Relaxed structures: Au8Al3 with Ag on 3 of 32 Au sites and In on 5 of 12 Al sites

The cell and atoms relaxed within their starting symmetry. The learned potential PET-MAD chose the sites of any additives.

The crystal (Ag3Al7Au29In5), relaxed in r2SCAN:
44
Lattice="7.8786 0.0108 0.0589 3.9488 6.8346 0.0069 4.0501 2.2343 14.43" pbc="T T T"
Al 7.782 0.083 0.089
Al 7.847 4.634 0.505
Au 6.491 2.3 0.652
Au 2.446 0.18 0.812
Au 10.552 4.594 0.788
Au 3.907 2.265 2.121
Ag 8.918 2.574 2.236
Au 5.854 4.582 2.29
Au 8.858 6.35 2.378
Au 11.86 6.761 2.74
In 6.356 2.128 3.606
Al 6.627 6.909 3.628
In 10.574 4.378 3.714
Au 7.816 4.466 4.457
Au 8.921 1.696 4.967
Au 3.879 2.187 5.035
Au 5.048 5.144 4.99
Ag 9.486 6.675 5.143
Au 6.534 2.283 6.504
Au 6.79 6.793 6.571
Au 10.619 4.465 6.675
Al 11.899 6.83 6.842
Al 8.008 4.498 7.067
Al 4.057 2.228 7.639
Au 9.166 2.252 7.853
Au 5.477 4.56 7.856
Au 9.404 6.738 7.972
Ag 6.421 2.304 9.417
Au 11.998 6.753 9.406
Au 7.004 7.286 9.441
Au 10.98 3.956 9.523
Au 8.123 4.572 9.693
In 5.464 4.694 10.819
In 9.201 2.14 10.898
In 9.46 6.851 10.877
Au 4.074 2.346 11.81
Au 10.012 4.501 12.25
Au 6.857 2.679 12.306
Au 6.93 6.561 12.277
Au 11.894 6.809 12.358
Au 13.113 4.594 13.82
Au 9.235 2.224 13.944
Al 7.921 4.606 13.941
Au 9.312 6.973 13.859
